Relaxed structures from a DFT study of interstitial H in amorphous In-Ga oxide (In:Ga = 1:1)

They can include metastable forms and reference structures, such as a clean host or a free molecule. Learned potentials proposed many of the starting structures, and made any amorphous part.

A periodic cell (Ga36HIn36O108, charge -1), relaxed in HSE06:
181
Lattice="13.2129 0 0 0 13.2129 0 0 0 13.2129" pbc="T T T"
O 5.855 0.207 0.216
Ga 13.095 5.21 0.221
In 8.236 8.529 0.223
O 2.011 10.895 0.175
O 8.908 12.044 0.177
O 2.736 7.812 0.269
O 11.324 1.008 0.406
Ga 12.587 12.864 0.391
In 4.735 2.072 0.501
O 2.827 0.863 0.645
O 12.345 3.61 0.618
O 6.412 3.463 0.675
Ga 2.946 6.089 0.888
O 10.071 7.584 0.854
In 13.21 10.079 1.042
In 10.123 5.436 1.066
In 3.117 9.53 1.345
O 1.242 5.586 1.446
O 6.905 7.342 1.367
Ga 2.408 12.471 1.517
O 3.497 3.5 1.578
O 8.325 1.345 1.686
O 4.632 5.97 1.71
O 0.503 12.2 1.748
Ga 6.813 0.217 1.792
O 8.87 9.697 1.863
Ga 9.015 11.514 1.931
O 8.372 5.017 2.1
O 0.139 1.492 2.166
O 3.752 11.406 2.209
In 2.008 2.31 2.352
Ga 10.281 8.658 2.401
In 7.5 3.152 2.468
O 1.343 9.259 2.465
O 5.661 1.431 2.6
In 11.795 2.888 2.616
Ga 5.529 7.403 2.606
O 11.8 9.604 2.602
O 11.329 4.994 2.675
O 4.506 8.843 2.696
O 7.342 11.975 2.745
O 10.35 12.283 2.904
Ga 4.228 4.314 3.099
O 2.511 0.396 3.291
Ga 1.091 5.358 3.311
O 0.554 3.626 3.591
O 5.986 4.178 3.631
O 9.907 7.422 3.645
In 0.421 0.172 3.74
O 2.913 5.482 3.749
In 8.199 6.269 3.694
In 4.767 10.625 3.8
In 9.992 0.898 4.038
In 4.421 0.905 4.178
O 3.442 2.802 4.153
O 0.093 6.611 4.162
O 6.352 7.02 4.217
In 0.662 8.67 4.291
In 11.383 10.881 4.275
O 8.481 2.959 4.405
In 11.303 6.113 4.535
O 6.482 9.797 4.594
O 0.197 11.592 4.6
O 9.421 10.375 4.789
In 7.587 11.557 4.934
O 5.24 12.423 5.059
O 9.293 5.374 5.201
O 2.523 7.645 5.159
O 8.452 0.131 5.319
O 12.01 8.944 5.265
O 0.093 1.433 5.432
O 11.177 12.701 5.426
Ga 0.17 3.285 5.54
In 6.695 3.514 5.466
O 11.691 4.192 5.451
Ga 6.463 8.303 5.639
O 3.874 10.299 5.62
Ga 9.883 3.56 5.659
Ga 2.808 5.924 5.707
O 1.802 4.256 5.913
O 5.135 2.119 5.975
Ga 3.504 3.194 5.99
O 8.225 7.947 6.139
O 1.21 9.737 6.093
H 10.485 12.44 6.059
O 4.409 4.906 6.217
Ga 2.859 8.994 6.312
Ga 0.925 11.509 6.329
O 10.276 1.832 6.352
Ga 9.085 9.563 6.373
Ga 4.271 11.833 6.673
O 2.47 12.533 6.677
O 7.514 2.196 6.906
O 11.149 6.709 6.877
O 7.731 10.658 6.93
O 7.093 4.998 6.965
O 5.399 7.696 7.033
Ga 11.921 8.443 7.031
Ga 8.817 0.688 7.113
In 12.039 0.77 7.056
In 8.971 6.306 7.168
Ga 5.493 5.881 7.447
O 2.81 2.444 7.53
O 13.081 3.263 7.497
O 9.729 4.303 7.509
Ga 5.931 1.306 7.608
O 2.506 6.127 7.583
O 10.495 9.559 7.574
O 13.093 12.211 7.633
O 4.52 0.177 7.836
O 10.122 12.657 7.803
In 11.742 4.817 7.883
Ga 2.741 0.659 8.023
O 4.968 10.79 8.046
O 2.966 8.658 8.085
O 7.247 13.191 8.13
In 1.673 4.199 8.156
O 0.014 8.514 8.285
In 8.018 3.468 8.448
Ga 1.506 7.394 8.49
Ga 4.62 9.118 8.726
Ga 10.344 11.078 8.689
O 0.256 5.737 8.773
In 6.912 11.154 8.809
O 9.071 1.7 9.011
O 8.314 6.968 9.08
O 12.128 0.949 9.194
O 6.159 2.386 9.217
O 5.69 5.483 9.249
O 1.855 0.534 9.589
O 6.268 9.138 9.653
O 8.843 10.579 9.674
In 0.109 12.522 9.777
O 2.884 4.226 9.866
Ga 10.534 1.151 9.96
O 11.332 4.931 10.007
O 11.609 11.008 10.063
In 7.56 0.725 10.197
O 8.43 4.351 10.229
In 4.883 3.709 10.262
Ga 7.303 5.891 10.297
O 1.412 7.551 10.352
In 8.371 8.639 10.379
In 13.043 9.233 10.417
O 1.136 10.808 10.355
Ga 12.756 6.09 10.464
O 3.826 9.216 10.522
O 11.745 7.609 10.599
O 6.524 12.253 10.676
O 9.675 13.123 11.035
Ga 10.092 4.188 11.073
O 10.829 2.489 11.231
O 3.751 12.668 11.405
In 3.095 7.386 11.47
Ga 5.58 9.195 11.515
In 2.839 10.839 11.465
In 2.427 1.007 11.637
Ga 2.175 4.221 11.55
O 6.291 4.66 11.607
O 0.63 5.283 11.739
O 4.084 2.479 11.755
O 7.816 6.887 11.796
In 10.165 11.176 11.813
O 7.886 1.838 11.911
O 5.116 7.444 11.936
O 9.88 9.083 11.914
O 0.257 0.239 12.002
O 1.317 2.718 12.014
O 7.297 9.601 12.018
Ga 5.402 12.205 12.132
In 12.563 2.196 12.338
Ga 7.556 3.538 12.419
O 3.302 5.395 12.409
Ga 11.273 7.886 12.445
O 4.78 10.508 12.607
O 9.256 4.258 12.741
O 12.851 8.813 12.651
O 11.582 6.044 12.84
In 9.353 0.841 13.056
In 6.053 6.069 13.14
O 11.76 11.305 13.191

A periodic cell (Ga36In36O108), relaxed in r2SCAN:
180
Lattice="13.2129 0 0 0 13.2129 0 0 0 13.2129" pbc="T T T"
In 5.984 5.913 0.014
O 1.949 10.972 0.122
O 8.732 11.953 0.099
O 5.795 0.219 0.206
Ga 13.146 5.295 0.169
O 2.703 7.866 0.164
In 8.193 8.274 0.262
Ga 12.47 12.857 0.409
O 11.223 1.034 0.503
In 4.636 2.06 0.476
O 6.362 3.484 0.646
O 12.251 3.747 0.632
O 2.73 0.86 0.69
Ga 2.922 6.191 0.875
O 10.107 7.496 0.908
In 10.235 5.345 1.01
In 13.195 10.088 0.969
In 3.198 9.603 1.185
O 1.239 5.659 1.463
O 3.432 3.453 1.585
O 6.981 7.061 1.614
Ga 2.307 12.472 1.581
Ga 6.68 0.115 1.818
O 4.568 5.967 1.757
Ga 8.775 11.301 1.82
O 0.385 12.23 1.788
O 8.281 1.198 1.864
O 8.76 9.497 1.913
O 8.542 4.732 2.046
O 3.742 11.456 2.167
O 13.199 1.574 2.342
O 1.391 9.28 2.325
In 1.946 2.262 2.444
In 7.392 3.055 2.419
Ga 10.227 8.53 2.483
O 4.652 8.908 2.493
O 5.618 1.422 2.598
O 11.783 9.498 2.647
In 11.979 3.242 2.701
O 11.539 5.319 2.679
Ga 5.482 7.358 2.725
O 7.157 11.821 2.72
O 10.171 12.093 2.678
Ga 4.197 4.281 3.063
Ga 1.157 5.501 3.345
O 2.398 0.344 3.356
In 8.101 6.069 3.54
O 5.982 4.134 3.592
O 10.264 2.585 3.682
O 0.622 3.764 3.681
In 9.776 0.592 3.777
O 2.964 5.481 3.779
O 9.783 7.284 3.779
In 4.72 10.596 3.764
In 0.226 0.109 3.868
In 0.46 8.99 4.101
In 4.369 0.886 4.198
O 3.4 2.789 4.162
In 11.262 10.944 4.244
O 0.327 6.811 4.3
O 6.317 6.894 4.325
In 11.499 6.367 4.596
O 0.263 11.319 4.554
O 6.354 9.731 4.719
O 9.329 10.393 4.766
O 11.465 12.993 4.792
O 8.494 4.393 4.86
In 7.445 11.534 4.999
O 3.469 7.618 5.127
O 5.259 12.417 5.062
O 8.313 0.173 5.208
O 11.842 8.903 5.237
O 11.716 4.352 5.42
O 0.19 1.498 5.528
Ga 10.03 3.434 5.456
O 3.599 10.488 5.492
Ga 0.244 3.344 5.624
In 6.549 3.84 5.606
Ga 3.029 5.958 5.705
Ga 6.41 8.201 5.699
O 5.116 2.138 5.941
Ga 3.482 3.158 6.025
O 1.917 4.322 5.965
O 1.195 9.425 6.032
O 8.212 7.904 6.184
Ga 2.964 8.942 6.2
O 4.574 4.846 6.297
Ga 0.972 11.269 6.316
O 10.22 1.844 6.401
Ga 9.06 9.546 6.35
Ga 4.204 11.852 6.661
In 11.897 0.534 6.827
O 7.499 2.299 6.775
O 11.079 6.769 6.822
O 2.372 12.466 6.79
Ga 8.8 0.681 7.01
Ga 11.904 8.499 7.036
O 7.747 10.665 6.961
O 7.091 5.174 7.223
O 5.472 7.775 7.264
O 9.74 4.444 7.361
In 8.926 6.4 7.392
Ga 5.92 1.347 7.534
O 13.132 3.404 7.505
O 12.946 11.946 7.479
O 2.824 2.465 7.609
O 2.66 6.226 7.583
O 10.42 9.511 7.612
O 10.101 12.597 7.582
Ga 5.42 5.961 7.653
O 4.494 0.2 7.801
In 11.749 4.895 7.835
O 4.984 10.769 7.945
O 7.24 0.028 8.041
O 2.942 8.811 8.027
Ga 2.706 0.668 8.056
In 1.718 4.306 8.186
O 0 8.6 8.27
In 8.13 3.475 8.365
Ga 1.548 7.509 8.428
Ga 10.329 11.108 8.613
O 0.293 5.873 8.677
Ga 4.662 9.095 8.67
In 6.875 11.216 8.79
O 12.082 0.852 8.989
O 9.082 1.688 8.988
O 6.179 2.398 9.169
O 8.294 7.02 9.29
O 5.566 5.612 9.439
O 1.774 0.524 9.602
In 0.062 12.464 9.599
O 6.29 9.242 9.691
O 8.853 10.704 9.718
Ga 10.585 1.16 9.912
O 2.885 4.306 9.91
O 11.401 4.977 9.955
O 11.582 11.017 10.011
In 7.561 0.774 10.168
In 4.872 3.677 10.228
O 8.471 4.374 10.178
O 1.428 7.581 10.307
O 1.129 10.816 10.277
Ga 7.273 5.865 10.426
Ga 12.854 6.14 10.422
In 8.348 8.763 10.398
In 13.02 9.252 10.387
O 11.744 7.613 10.541
O 3.856 9.165 10.492
O 6.494 12.303 10.654
Ga 10.149 4.218 11.006
O 9.709 13.168 11.043
O 10.912 2.521 11.124
In 3.142 7.29 11.388
In 2.819 10.824 11.398
O 3.703 12.695 11.381
Ga 5.558 9.164 11.539
Ga 2.275 4.125 11.639
O 6.292 4.55 11.583
In 2.267 0.95 11.69
O 0.734 5.318 11.72
In 10.109 11.161 11.745
O 3.917 2.543 11.755
O 9.847 9.038 11.932
O 7.836 1.788 11.977
O 5.147 7.407 12.013
O 0.146 0.266 12.055
O 1.251 2.73 12.138
O 7.786 6.657 12.06
O 7.275 9.488 12.119
Ga 5.352 12.23 12.099
In 12.485 2.225 12.427
Ga 7.605 3.528 12.414
Ga 11.262 7.872 12.393
O 3.372 5.37 12.475
O 12.837 8.809 12.603
O 4.736 10.515 12.592
O 9.335 4.168 12.689
O 11.601 6.044 12.727
In 9.284 0.746 13.087
O 11.667 11.287 13.186
